Relaxed surfaces of GeAsCuTe (C2/m)

Miller indices refer to the conventional cell with roughly a = 7.0 Å, b = 12.1 Å, c = 41.2 Å, beta = 96.3°. A slab's termination, or an adsorbate's site, needn't be the most stable one. Unless it was free, the lattice is the bulk crystal's, which may come from another functional.

A (001) slab (18 As, 18 Cu, 18 Ge and 18 Te atoms), relaxed in r2SCAN+rVV10:
72
Lattice="6.9913 0 0 3.4958 6.0546 0 0 0 52.0851" pbc="T T F"
Te 3.476 1.945 7.105
Te 7.064 4.017 7.105
As 3.536 5.985 7.129
Cu 5.919 1.857 7.944
Ge 2.463 4.118 8.242
Ge 5.69 5.981 8.242
Te 5.913 1.867 10.488
As 2.458 0.002 10.672
As 9.256 3.927 10.672
Ge 4.646 4.063 11.202
Cu 1.289 1.906 11.337
Cu 8.192 5.892 11.337
Te 1.206 2.061 13.883
Te 4.724 3.927 13.915
Te 8.099 6.041 13.883
Cu 3.476 1.977 14.923
Cu 7.037 4.032 14.923
Ge 3.501 6.046 14.851
As 3.608 1.997 17.239
As 6.954 3.928 17.239
As 6.969 0.039 17.334
Ge 2.311 3.951 17.993
Ge 5.91 6.029 17.993
Cu 5.831 2.009 18.066
Te 2.32 0.003 20.64
Te 5.828 2.016 20.594
Te 9.324 4.047 20.64
Cu 4.66 0.025 21.48
Cu 8.135 2.031 21.48
Cu 4.675 4.013 21.474
As 4.661 0.002 23.815
As 8.155 2.019 23.815
As 4.661 4.037 23.805
Ge 3.501 2.024 24.807
Ge 6.984 4.034 24.807
Ge 3.496 6.054 24.806
Ge 6.991 0.001 27.279
Ge 3.504 2.02 27.278
Ge 6.986 4.031 27.278
As 5.826 2.018 28.28
As 2.332 4.035 28.27
As 5.826 6.053 28.27
Cu 5.813 2.042 30.611
Cu 2.352 4.024 30.605
Cu 5.827 6.03 30.605
Te 1.163 2.007 31.446
Te 8.167 6.051 31.446
Te 4.659 4.039 31.491
Cu 4.656 4.045 34.019
Ge 4.577 0.025 34.092
Ge 8.176 2.103 34.092
As 3.533 2.126 34.846
As 6.879 4.058 34.846
As 3.518 6.016 34.751
Ge 6.986 0.009 37.235
Cu 3.45 2.022 37.163
Cu 7.011 4.078 37.163
Te 2.388 0.013 38.202
Te 5.763 2.128 38.17
Te 9.282 3.994 38.202
Cu 2.295 0.163 40.748
Cu 9.198 4.148 40.748
Ge 5.841 1.992 40.883
As 1.231 2.128 41.413
As 8.029 6.053 41.413
Te 4.574 4.188 41.597
Ge 4.797 0.074 43.843
Ge 8.024 1.937 43.843
Cu 4.568 4.198 44.141
As 6.951 0.07 44.956
Te 3.423 2.038 44.98
Te 7.011 4.109 44.98

A (001) slab with CO2H added as an adsorbate (18 As, 1 C, 18 Cu, 18 Ge, 1 H, 2 O and 18 Te atoms), relaxed in r2SCAN+rVV10 with the first 66 atoms held:
76
Lattice="-3.4955 6.0546 0 -6.9913 0 0 0 0 52.0851" pbc="T T F"
Te -3.515 1.945 5.855
Te -6.918 4.017 5.855
As -3.455 5.985 5.879
Cu -1.072 1.857 6.694
Ge -4.529 4.118 6.992
Ge -8.293 5.981 6.992
Te -1.078 1.867 9.238
As -4.533 0.002 9.422
As -4.726 3.927 9.422
Ge -2.346 4.063 9.952
Cu -5.703 1.906 10.087
Cu -5.791 5.892 10.087
Te -5.786 2.061 12.633
Te -5.883 6.041 12.633
Te -2.267 3.927 12.665
Ge -3.491 6.046 13.601
Cu -3.515 1.977 13.673
Cu -6.946 4.032 13.673
As -3.383 1.997 15.989
As -7.029 3.928 15.989
As -0.023 0.039 16.084
Ge -4.681 3.951 16.743
Ge -8.073 6.029 16.743
Cu -1.16 2.009 16.816
Te -1.164 2.016 19.344
Te -4.672 0.003 19.39
Te -4.658 4.047 19.39
Cu -2.331 0.025 20.23
Cu -5.847 2.031 20.23
Cu -2.317 4.013 20.224
As -2.331 0.002 22.565
As -5.827 2.019 22.565
As -2.33 4.037 22.555
Ge -3.49 2.024 23.557
Ge -6.999 4.034 23.557
Ge -3.495 6.054 23.556
Ge -0.001 0.001 26.029
Ge -3.488 2.02 26.028
Ge -6.997 4.031 26.028
As -1.165 2.018 27.03
As -4.659 4.035 27.02
As -8.156 6.053 27.02
Cu -1.179 2.042 29.361
Cu -4.64 4.024 29.355
Cu -8.156 6.03 29.355
Te -5.828 2.007 30.196
Te -2.332 4.039 30.241
Te -5.815 6.051 30.196
Ge -2.414 0.025 32.842
Ge -5.806 2.103 32.842
Cu -2.335 4.045 32.769
As -3.473 6.016 33.501
As -3.458 2.126 33.596
As -7.103 4.058 33.596
Cu -3.541 2.022 35.913
Cu -6.972 4.078 35.913
Ge -0.005 0.009 35.985
Te -1.228 2.128 36.92
Te -4.604 0.013 36.952
Te -4.701 3.994 36.952
Cu -4.696 0.163 39.498
Cu -4.784 4.148 39.498
Ge -1.15 1.992 39.633
As -5.761 2.128 40.163
As -5.953 6.053 40.163
Te -2.418 4.188 40.347
Ge -2.371 0.145 42.574
Ge -5.926 2.127 42.571
Cu -2.358 4.082 42.879
As -0.021 0.035 43.364
Te -3.622 2.086 43.874
Te -6.987 4.178 43.872
C -7.272 0.549 45.28
O -0.926 1.482 45.684
O -10.099 5.754 46.078
H -10.237 6.053 46.993

A (001) slab with CO2H added as an adsorbate (18 As, 1 C, 18 Cu, 18 Ge, 1 H, 2 O and 18 Te atoms), relaxed in r2SCAN+rVV10 with the first 66 atoms held:
76
Lattice="-3.4955 6.0546 0 -6.9913 0 0 0 0 52.0851" pbc="T T F"
Te -3.515 1.945 5.855
Te -6.918 4.017 5.855
As -3.455 5.985 5.879
Cu -1.072 1.857 6.694
Ge -4.529 4.118 6.992
Ge -8.293 5.981 6.992
Te -1.078 1.867 9.238
As -4.533 0.002 9.422
As -4.726 3.927 9.422
Ge -2.346 4.063 9.952
Cu -5.703 1.906 10.087
Cu -5.791 5.892 10.087
Te -5.786 2.061 12.633
Te -5.883 6.041 12.633
Te -2.267 3.927 12.665
Ge -3.491 6.046 13.601
Cu -3.515 1.977 13.673
Cu -6.946 4.032 13.673
As -3.383 1.997 15.989
As -7.029 3.928 15.989
As -0.023 0.039 16.084
Ge -4.681 3.951 16.743
Ge -8.073 6.029 16.743
Cu -1.16 2.009 16.816
Te -1.164 2.016 19.344
Te -4.672 0.003 19.39
Te -4.658 4.047 19.39
Cu -2.331 0.025 20.23
Cu -5.847 2.031 20.23
Cu -2.317 4.013 20.224
As -2.331 0.002 22.565
As -5.827 2.019 22.565
As -2.33 4.037 22.555
Ge -3.49 2.024 23.557
Ge -6.999 4.034 23.557
Ge -3.495 6.054 23.556
Ge -0.001 0.001 26.029
Ge -3.488 2.02 26.028
Ge -6.997 4.031 26.028
As -1.165 2.018 27.03
As -4.659 4.035 27.02
As -8.156 6.053 27.02
Cu -1.179 2.042 29.361
Cu -4.64 4.024 29.355
Cu -8.156 6.03 29.355
Te -5.828 2.007 30.196
Te -2.332 4.039 30.241
Te -5.815 6.051 30.196
Ge -2.414 0.025 32.842
Ge -5.806 2.103 32.842
Cu -2.335 4.045 32.769
As -3.473 6.016 33.501
As -3.458 2.126 33.596
As -7.103 4.058 33.596
Cu -3.541 2.022 35.913
Cu -6.972 4.078 35.913
Ge -0.005 0.009 35.985
Te -1.228 2.128 36.92
Te -4.604 0.013 36.952
Te -4.701 3.994 36.952
Cu -4.696 0.163 39.498
Cu -4.784 4.148 39.498
Ge -1.15 1.992 39.633
As -5.761 2.128 40.163
As -5.953 6.053 40.163
Te -2.418 4.188 40.347
Ge -2.338 0.095 42.566
Ge -5.904 2.091 42.568
Cu -2.343 4.038 42.883
As -6.986 0 43.374
Te -3.587 2.03 43.867
Te -6.959 4.123 43.872
O -0.475 0.62 45.103
O -9.234 5.553 46.039
C -6.72 0.192 46.117
H -7.134 0.57 47.065

A (001) slab (18 As, 18 Cu, 18 Ge and 18 Te atoms), relaxed in HSE06+D4 with the first 66 atoms held:
72
Lattice="-3.4955 6.0546 0 -6.9913 0 0 0 0 52.0851" pbc="T T F"
Te -3.515 1.945 5.855
Te -6.918 4.017 5.855
As -3.455 5.985 5.879
Cu -1.072 1.857 6.694
Ge -4.529 4.118 6.992
Ge -8.293 5.981 6.992
Te -1.078 1.867 9.238
As -4.533 0.002 9.422
As -4.726 3.927 9.422
Ge -2.346 4.063 9.952
Cu -5.703 1.906 10.087
Cu -5.791 5.892 10.087
Te -5.786 2.061 12.633
Te -5.883 6.041 12.633
Te -2.267 3.927 12.665
Ge -3.491 6.046 13.601
Cu -3.515 1.977 13.673
Cu -6.946 4.032 13.673
As -3.383 1.997 15.989
As -7.029 3.928 15.989
As -0.023 0.039 16.084
Ge -4.681 3.951 16.743
Ge -8.073 6.029 16.743
Cu -1.16 2.009 16.816
Te -1.164 2.016 19.344
Te -4.672 0.003 19.39
Te -4.658 4.047 19.39
Cu -2.331 0.025 20.23
Cu -5.847 2.031 20.23
Cu -2.317 4.013 20.224
As -2.331 0.002 22.565
As -5.827 2.019 22.565
As -2.33 4.037 22.555
Ge -3.49 2.024 23.557
Ge -6.999 4.034 23.557
Ge -3.495 6.054 23.556
Ge -0.001 0.001 26.029
Ge -3.488 2.02 26.028
Ge -6.997 4.031 26.028
As -1.165 2.018 27.03
As -4.659 4.035 27.02
As -8.156 6.053 27.02
Cu -1.179 2.042 29.361
Cu -4.64 4.024 29.355
Cu -8.156 6.03 29.355
Te -5.828 2.007 30.196
Te -2.332 4.039 30.241
Te -5.815 6.051 30.196
Ge -2.414 0.025 32.842
Ge -5.806 2.103 32.842
Cu -2.335 4.045 32.769
As -3.473 6.016 33.501
As -3.458 2.126 33.596
As -7.103 4.058 33.596
Cu -3.541 2.022 35.913
Cu -6.972 4.078 35.913
Ge -0.005 0.009 35.985
Te -1.228 2.128 36.92
Te -4.604 0.013 36.952
Te -4.701 3.994 36.952
Cu -4.696 0.163 39.498
Cu -4.784 4.148 39.498
Ge -1.15 1.992 39.633
As -5.761 2.128 40.163
As -5.953 6.053 40.163
Te -2.418 4.188 40.347
Ge -2.192 0.07 42.562
Ge -5.956 1.933 42.562
Cu -2.419 4.19 42.889
As -0.055 0.096 43.681
Te -3.584 2.004 43.693
Te -6.934 4.106 43.693

A (001) slab with CO2H added as an adsorbate (18 As, 1 C, 18 Cu, 18 Ge, 1 H, 2 O and 18 Te atoms), relaxed in HSE06+D4 with the first 66 atoms held:
76
Lattice="-3.4955 6.0546 0 -6.9913 0 0 0 0 52.0851" pbc="T T F"
Te -3.515 1.945 5.855
Te -6.918 4.017 5.855
As -3.455 5.985 5.879
Cu -1.072 1.857 6.694
Ge -4.529 4.118 6.992
Ge -8.293 5.981 6.992
Te -1.078 1.867 9.238
As -4.533 0.002 9.422
As -4.726 3.927 9.422
Ge -2.346 4.063 9.952
Cu -5.703 1.906 10.087
Cu -5.791 5.892 10.087
Te -5.786 2.061 12.633
Te -5.883 6.041 12.633
Te -2.267 3.927 12.665
Ge -3.491 6.046 13.601
Cu -3.515 1.977 13.673
Cu -6.946 4.032 13.673
As -3.383 1.997 15.989
As -7.029 3.928 15.989
As -0.023 0.039 16.084
Ge -4.681 3.951 16.743
Ge -8.073 6.029 16.743
Cu -1.16 2.009 16.816
Te -1.164 2.016 19.344
Te -4.672 0.003 19.39
Te -4.658 4.047 19.39
Cu -2.331 0.025 20.23
Cu -5.847 2.031 20.23
Cu -2.317 4.013 20.224
As -2.331 0.002 22.565
As -5.827 2.019 22.565
As -2.33 4.037 22.555
Ge -3.49 2.024 23.557
Ge -6.999 4.034 23.557
Ge -3.495 6.054 23.556
Ge -0.001 0.001 26.029
Ge -3.488 2.02 26.028
Ge -6.997 4.031 26.028
As -1.165 2.018 27.03
As -4.659 4.035 27.02
As -8.156 6.053 27.02
Cu -1.179 2.042 29.361
Cu -4.64 4.024 29.355
Cu -8.156 6.03 29.355
Te -5.828 2.007 30.196
Te -2.332 4.039 30.241
Te -5.815 6.051 30.196
Ge -2.414 0.025 32.842
Ge -5.806 2.103 32.842
Cu -2.335 4.045 32.769
As -3.473 6.016 33.501
As -3.458 2.126 33.596
As -7.103 4.058 33.596
Cu -3.541 2.022 35.913
Cu -6.972 4.078 35.913
Ge -0.005 0.009 35.985
Te -1.228 2.128 36.92
Te -4.604 0.013 36.952
Te -4.701 3.994 36.952
Cu -4.696 0.163 39.498
Cu -4.784 4.148 39.498
Ge -1.15 1.992 39.633
As -5.761 2.128 40.163
As -5.953 6.053 40.163
Te -2.418 4.188 40.347
Ge -2.365 0.15 42.547
Ge -5.925 2.128 42.547
Cu -9.344 4.085 42.875
As -7.026 0.068 43.354
Te -3.638 2.048 43.843
Te -6.939 4.18 43.839
C -7.293 0.58 45.263
O -0.929 1.517 45.665
O -10.148 5.776 46.057
H -6.798 0.01 46.97

A (001) slab with CO2H added as an adsorbate (18 As, 1 C, 18 Cu, 18 Ge, 1 H, 2 O and 18 Te atoms), relaxed in HSE06+D4 with the first 66 atoms held:
76
Lattice="-3.4955 6.0546 0 -6.9913 0 0 0 0 52.0851" pbc="T T F"
Te -3.515 1.945 5.855
Te -6.918 4.017 5.855
As -3.455 5.985 5.879
Cu -1.072 1.857 6.694
Ge -4.529 4.118 6.992
Ge -8.293 5.981 6.992
Te -1.078 1.867 9.238
As -4.533 0.002 9.422
As -4.726 3.927 9.422
Ge -2.346 4.063 9.952
Cu -5.703 1.906 10.087
Cu -5.791 5.892 10.087
Te -5.786 2.061 12.633
Te -5.883 6.041 12.633
Te -2.267 3.927 12.665
Ge -3.491 6.046 13.601
Cu -3.515 1.977 13.673
Cu -6.946 4.032 13.673
As -3.383 1.997 15.989
As -7.029 3.928 15.989
As -0.023 0.039 16.084
Ge -4.681 3.951 16.743
Ge -8.073 6.029 16.743
Cu -1.16 2.009 16.816
Te -1.164 2.016 19.344
Te -4.672 0.003 19.39
Te -4.658 4.047 19.39
Cu -2.331 0.025 20.23
Cu -5.847 2.031 20.23
Cu -2.317 4.013 20.224
As -2.331 0.002 22.565
As -5.827 2.019 22.565
As -2.33 4.037 22.555
Ge -3.49 2.024 23.557
Ge -6.999 4.034 23.557
Ge -3.495 6.054 23.556
Ge -0.001 0.001 26.029
Ge -3.488 2.02 26.028
Ge -6.997 4.031 26.028
As -1.165 2.018 27.03
As -4.659 4.035 27.02
As -8.156 6.053 27.02
Cu -1.179 2.042 29.361
Cu -4.64 4.024 29.355
Cu -8.156 6.03 29.355
Te -5.828 2.007 30.196
Te -2.332 4.039 30.241
Te -5.815 6.051 30.196
Ge -2.414 0.025 32.842
Ge -5.806 2.103 32.842
Cu -2.335 4.045 32.769
As -3.473 6.016 33.501
As -3.458 2.126 33.596
As -7.103 4.058 33.596
Cu -3.541 2.022 35.913
Cu -6.972 4.078 35.913
Ge -0.005 0.009 35.985
Te -1.228 2.128 36.92
Te -4.604 0.013 36.952
Te -4.701 3.994 36.952
Cu -4.696 0.163 39.498
Cu -4.784 4.148 39.498
Ge -1.15 1.992 39.633
As -5.761 2.128 40.163
As -5.953 6.053 40.163
Te -2.418 4.188 40.347
Ge -2.344 0.11 42.543
Ge -5.908 2.101 42.545
Cu -2.338 4.034 42.881
As -7.007 0.036 43.356
Te -3.612 2.005 43.838
Te -6.918 4.136 43.843
O -0.49 0.619 45.076
O -9.245 5.581 46.006
C -6.741 0.194 46.086
H -7.167 0.547 47.038
